Relaxed structures from a DFT study of the aqueous cleavage of the Si-Ge bond of SiH2(GeH3)-GeH3 (a cluster model of SiGe) by water (helped by F⁻); 3 further explicit waters

They can include metastable forms and fragments. Learned potentials proposed many of the starting structures.

The reactants' complex (1 F, 2 Ge, 16 H, 4 O and 1 Si atoms, charge -1, singlet), relaxed in B3LYP-D4 in a continuum of water:
24
pbc="F F F"
Ge -0.928 0.874 -2.737
Si 0.534 1.447 -0.936
Ge -0.708 2.524 0.798
O -0.472 -2.63 -1.457
F 0.498 -1.662 2.042
O -1.726 -1.427 0.753
O 1.901 -2.578 0.073
O 1.852 0.336 2.997
H -1.432 2.164 -3.421
H -2.158 0.1 -2.223
H -0.22 0.015 -3.804
H 1.213 0.237 -0.407
H 1.584 2.378 -1.434
H 0.169 2.839 2.03
H -1.299 3.854 0.282
H -1.881 1.637 1.266
H -1.017 -2.175 -0.777
H 0.414 -2.663 -1.032
H -0.882 -1.47 1.291
H -1.948 -0.486 0.701
H 2.434 -1.832 -0.239
H 1.394 -2.215 0.858
H 1.304 -0.41 2.625
H 1.374 1.142 2.752

The products' complex (1 F, 2 Ge, 16 H, 4 O and 1 Si atoms, charge -1, singlet), relaxed in B3LYP-D4 in a continuum of water:
24
pbc="F F F"
Ge -2.306 0.601 -0.964
Si -1.9 -0.19 1.259
Ge 0.68 -2.879 -0.731
O 1.32 1.376 -1.874
F 1.398 1.31 0.77
O -0.238 3.357 1.156
O 3.419 -0.391 1.004
O -0.302 -0.4 1.602
H -1.522 -0.2 -2.025
H -3.81 0.478 -1.299
H -1.923 2.088 -1.127
H -2.556 -1.51 1.446
H -2.538 0.764 2.21
H 1.523 -2.995 0.552
H 1.065 -4.023 -1.689
H -0.813 -2.992 -0.381
H 0.692 0.684 -2.13
H 0.954 -1.53 -1.411
H 0.395 2.611 1.009
H 0.364 0.277 1.276
H 3.013 -1.253 0.827
H 2.672 0.253 0.92
H 1.337 1.337 -0.885
H -0.923 3.225 0.483

An intermediate (1 F, 2 Ge, 16 H, 4 O and 1 Si atoms, charge -1, singlet), relaxed in B3LYP-D4 in a continuum of water:
24
pbc="F F F"
Ge 1.358 -0.663 2.817
Si 2.711 0.111 1.003
Ge -2.422 0.188 0.959
O 0.131 -1.618 -1.056
F -0.826 2.073 -2.88
O -0.184 2.126 -0.587
O -0.958 -0.611 -3.362
O 1.819 0.293 -0.389
H 0.682 -2.005 2.465
H 2.222 -0.883 4.078
H 0.251 0.351 3.165
H 3.837 -0.836 0.779
H 3.279 1.449 1.301
H -2.804 0.042 2.505
H -3.884 -0.191 0.425
H -1.871 -1.32 0.842
H -0.567 -1.54 -0.376
H -0.294 -1.29 -1.888
H 0.607 1.533 -0.498
H -0.542 2.107 -1.861
H -1.889 -0.856 -3.47
H -0.964 0.365 -3.239
H 1.215 -0.468 -0.658
H -0.905 1.644 -0.074

An intermediate (1 F, 2 Ge, 16 H, 4 O and 1 Si atoms, charge -1, singlet), relaxed in B3LYP-D4 in a continuum of water:
24
pbc="F F F"
Ge 1.319 2.296 2.901
Si 0.996 0.849 0.764
Ge -1.2 0.262 1.514
O 0.862 -0.1 -0.849
F 2.622 0.173 -2.431
O -2.085 -2.234 -2.128
O -1.378 0.413 -2.306
O 0.173 -2.778 -0.65
H 1.307 1.597 4.313
H 0.342 3.503 3.17
H 2.709 3.039 2.963
H 1.228 2.079 -0.041
H 2.152 0.025 1.219
H -2.09 1.527 1.601
H -1.146 -0.316 2.95
H -1.978 -0.765 0.651
H 0.688 -1.067 -0.737
H 1.848 0.046 -1.726
H -2.065 -2.644 -3.005
H -1.889 -1.275 -2.284
H -1.11 0.71 -3.188
H -0.53 0.305 -1.8
H -0.107 -2.973 0.257
H -0.669 -2.671 -1.159
